Relaxed structures from a DFT study of the reaction OMe* → O* + CH3* (ligand's decomposition on a metal; following MeOH → OMe* + H) on bare Ru(0001)

They can include metastable forms and reference structures, such as a clean host or a free molecule. Learned potentials proposed many of the starting structures, and made any amorphous part.

A slab (CH3ORu64), relaxed in r2SCAN+rVV10 with the first 32 atoms held:
69
Lattice="10.788 0 0 -5.394 9.3427 0 0 0 22.5" pbc="T T F"
Ru 0 1.557 6
Ru 2.697 1.557 6
Ru 5.394 1.557 6
Ru 8.091 1.557 6
Ru -1.348 3.893 6
Ru 1.348 3.893 6
Ru 4.045 3.893 6
Ru 6.743 3.893 6
Ru -2.697 6.228 6
Ru 0 6.228 6
Ru 2.697 6.228 6
Ru 5.394 6.228 6
Ru -4.045 8.564 6
Ru -1.348 8.564 6
Ru 1.348 8.564 6
Ru 4.045 8.564 6
Ru 1.348 0.779 8.126
Ru 4.045 0.779 8.126
Ru 6.743 0.779 8.126
Ru 9.44 0.779 8.126
Ru 0 3.114 8.126
Ru 2.697 3.114 8.126
Ru 5.394 3.114 8.126
Ru 8.091 3.114 8.126
Ru -1.348 5.45 8.126
Ru 1.348 5.45 8.126
Ru 4.045 5.45 8.126
Ru 6.743 5.45 8.126
Ru -2.697 7.786 8.126
Ru 0 7.786 8.126
Ru 2.697 7.786 8.126
Ru 5.394 7.786 8.126
Ru 8.088 1.557 10.249
Ru 1.346 3.894 10.205
Ru -2.707 6.234 10.227
Ru 1.348 8.567 10.249
Ru -0.005 1.569 10.269
Ru 2.698 1.57 10.263
Ru 5.391 1.559 10.254
Ru -1.341 3.886 10.267
Ru 4.035 3.885 10.262
Ru 6.734 3.895 10.255
Ru 0.009 6.226 10.267
Ru 2.684 6.227 10.268
Ru 5.4 6.233 10.252
Ru -4.046 8.557 10.252
Ru -1.354 8.571 10.254
Ru 4.041 8.567 10.25
Ru 1.344 0.726 12.289
Ru 4.033 0.812 12.303
Ru 6.735 0.783 12.299
Ru 9.454 0.805 12.306
Ru 5.36 3.108 12.303
Ru 8.109 3.083 12.297
Ru -1.396 5.478 12.325
Ru 4.088 5.48 12.289
Ru 6.737 5.453 12.345
Ru -2.702 7.789 12.345
Ru 0.036 7.785 12.296
Ru 2.682 7.76 12.306
Ru 5.351 7.81 12.295
Ru -0.088 3.07 12.365
Ru 2.774 3.07 12.373
Ru 1.343 5.548 12.365
O 1.344 3.895 13.469
C -2.716 6.24 14.012
H -1.827 5.726 14.447
H 7.179 5.727 14.443
H -2.717 7.27 14.443

A slab (CH3ORu64), relaxed in r2SCAN+rVV10 with the first 32 atoms held:
69
Lattice="10.788 0 0 -5.394 9.3427 0 0 0 22.5" pbc="T T F"
Ru 0 1.557 6
Ru 2.697 1.557 6
Ru 5.394 1.557 6
Ru 8.091 1.557 6
Ru -1.348 3.893 6
Ru 1.348 3.893 6
Ru 4.045 3.893 6
Ru 6.743 3.893 6
Ru -2.697 6.228 6
Ru 0 6.228 6
Ru 2.697 6.228 6
Ru 5.394 6.228 6
Ru -4.045 8.564 6
Ru -1.348 8.564 6
Ru 1.348 8.564 6
Ru 4.045 8.564 6
Ru 1.348 0.779 8.126
Ru 4.045 0.779 8.126
Ru 6.743 0.779 8.126
Ru 9.44 0.779 8.126
Ru 0 3.114 8.126
Ru 2.697 3.114 8.126
Ru 5.394 3.114 8.126
Ru 8.091 3.114 8.126
Ru -1.348 5.45 8.126
Ru 1.348 5.45 8.126
Ru 4.045 5.45 8.126
Ru 6.743 5.45 8.126
Ru -2.697 7.786 8.126
Ru 0 7.786 8.126
Ru 2.697 7.786 8.126
Ru 5.394 7.786 8.126
Ru 8.09 1.55 10.244
Ru 1.34 3.895 10.21
Ru 5.392 6.239 10.244
Ru -1.351 8.563 10.249
Ru -0.009 1.569 10.262
Ru 2.698 1.57 10.263
Ru 5.398 1.56 10.251
Ru -1.338 3.882 10.266
Ru 4.041 3.887 10.267
Ru 6.737 3.893 10.251
Ru -2.709 6.24 10.251
Ru 0.016 6.236 10.264
Ru 2.684 6.223 10.271
Ru -4.047 8.55 10.252
Ru 1.344 8.567 10.255
Ru 4.046 8.571 10.256
Ru 1.344 0.721 12.292
Ru 4.031 0.801 12.302
Ru 6.737 0.771 12.299
Ru 9.455 0.801 12.304
Ru 5.343 3.099 12.303
Ru 8.109 3.138 12.333
Ru 6.754 5.43 12.331
Ru -1.409 5.471 12.311
Ru 4.088 5.48 12.293
Ru -2.688 7.829 12.298
Ru 0.017 7.781 12.306
Ru 2.684 7.766 12.306
Ru 5.377 7.803 12.301
Ru -0.051 3.056 12.364
Ru 2.782 3.073 12.368
Ru 1.35 5.551 12.371
O 1.358 3.896 13.474
C 8.078 4.683 14.026
H -1.817 5.207 14.44
H 8.098 3.654 14.455
H 7.192 5.184 14.476

A slab (CH3ORu64), relaxed in r2SCAN+rVV10 with the first 32 atoms held:
69
Lattice="10.788 0 0 -5.394 9.3427 0 0 0 22.5" pbc="T T F"
Ru 0 1.557 6
Ru 2.697 1.557 6
Ru 5.394 1.557 6
Ru 8.091 1.557 6
Ru -1.348 3.893 6
Ru 1.348 3.893 6
Ru 4.045 3.893 6
Ru 6.743 3.893 6
Ru -2.697 6.228 6
Ru 0 6.228 6
Ru 2.697 6.228 6
Ru 5.394 6.228 6
Ru -4.045 8.564 6
Ru -1.348 8.564 6
Ru 1.348 8.564 6
Ru 4.045 8.564 6
Ru 1.348 0.779 8.126
Ru 4.045 0.779 8.126
Ru 6.743 0.779 8.126
Ru 9.44 0.779 8.126
Ru 0 3.114 8.126
Ru 2.697 3.114 8.126
Ru 5.394 3.114 8.126
Ru 8.091 3.114 8.126
Ru -1.348 5.45 8.126
Ru 1.348 5.45 8.126
Ru 4.045 5.45 8.126
Ru 6.743 5.45 8.126
Ru -2.697 7.786 8.126
Ru 0 7.786 8.126
Ru 2.697 7.786 8.126
Ru 5.394 7.786 8.126
Ru 5.392 1.555 10.249
Ru 8.088 1.555 10.249
Ru 1.345 3.883 10.206
Ru -2.705 6.235 10.247
Ru 5.398 6.236 10.247
Ru 1.346 8.576 10.244
Ru -0.012 1.57 10.269
Ru 2.704 1.569 10.269
Ru -1.341 3.889 10.269
Ru 4.033 3.889 10.268
Ru 6.74 3.895 10.251
Ru 0.007 6.222 10.27
Ru 2.685 6.223 10.269
Ru -4.048 8.549 10.258
Ru -1.358 8.57 10.253
Ru 4.049 8.569 10.253
Ru 1.345 0.723 12.294
Ru 4.027 0.808 12.307
Ru 6.74 0.823 12.297
Ru 9.449 0.807 12.306
Ru 5.368 3.112 12.304
Ru 8.109 3.111 12.303
Ru 6.74 5.446 12.302
Ru -1.422 5.467 12.295
Ru 4.113 5.467 12.292
Ru -2.699 7.788 12.3
Ru 0.007 7.767 12.322
Ru 2.683 7.768 12.323
Ru 5.392 7.788 12.3
Ru -0.082 3.069 12.372
Ru 2.773 3.068 12.371
Ru 1.345 5.546 12.385
O 1.346 3.847 13.486
C 1.35 7.025 14.062
H 0.458 7.648 14.357
H 2.243 7.652 14.351
H 1.354 6.182 14.761

A slab (CH3ORu64), relaxed in r2SCAN+rVV10 with the first 32 atoms held:
69
Lattice="10.788 0 0 -5.394 9.3427 0 0 0 22.5" pbc="T T F"
Ru 0 1.557 6
Ru 2.697 1.557 6
Ru 5.394 1.557 6
Ru 8.091 1.557 6
Ru -1.348 3.893 6
Ru 1.348 3.893 6
Ru 4.045 3.893 6
Ru 6.743 3.893 6
Ru -2.697 6.228 6
Ru 0 6.228 6
Ru 2.697 6.228 6
Ru 5.394 6.228 6
Ru -4.045 8.564 6
Ru -1.348 8.564 6
Ru 1.348 8.564 6
Ru 4.045 8.564 6
Ru 1.348 0.779 8.126
Ru 4.045 0.779 8.126
Ru 6.743 0.779 8.126
Ru 9.44 0.779 8.126
Ru 0 3.114 8.126
Ru 2.697 3.114 8.126
Ru 5.394 3.114 8.126
Ru 8.091 3.114 8.126
Ru -1.348 5.45 8.126
Ru 1.348 5.45 8.126
Ru 4.045 5.45 8.126
Ru 6.743 5.45 8.126
Ru -2.697 7.786 8.126
Ru 0 7.786 8.126
Ru 2.697 7.786 8.126
Ru 5.394 7.786 8.126
Ru 5.395 1.56 10.249
Ru 8.079 1.553 10.245
Ru 1.355 3.901 10.205
Ru -2.707 6.232 10.247
Ru -4.05 8.556 10.247
Ru 1.349 8.569 10.249
Ru -0.001 1.57 10.269
Ru 2.693 1.57 10.268
Ru -1.34 3.891 10.27
Ru 4.038 3.881 10.269
Ru 6.733 3.899 10.252
Ru 0.007 6.223 10.27
Ru 2.68 6.232 10.269
Ru 5.405 6.238 10.258
Ru -1.352 8.566 10.25
Ru 4.043 8.558 10.252
Ru 1.368 0.712 12.293
Ru 4.033 0.804 12.305
Ru 6.702 0.759 12.297
Ru 9.446 0.798 12.323
Ru 5.359 3.114 12.307
Ru 8.108 3.118 12.322
Ru -1.4 5.506 12.295
Ru 4.092 5.481 12.294
Ru 6.738 5.453 12.301
Ru -2.695 7.79 12.302
Ru 0.012 7.771 12.303
Ru 2.677 7.762 12.306
Ru 5.391 7.785 12.3
Ru -0.086 3.069 12.384
Ru 2.775 3.072 12.371
Ru 1.347 5.544 12.372
O 1.386 3.918 13.485
C 9.419 2.324 14.06
H 9.325 1.239 14.353
H 8.434 2.786 14.355
H -0.635 2.746 14.755
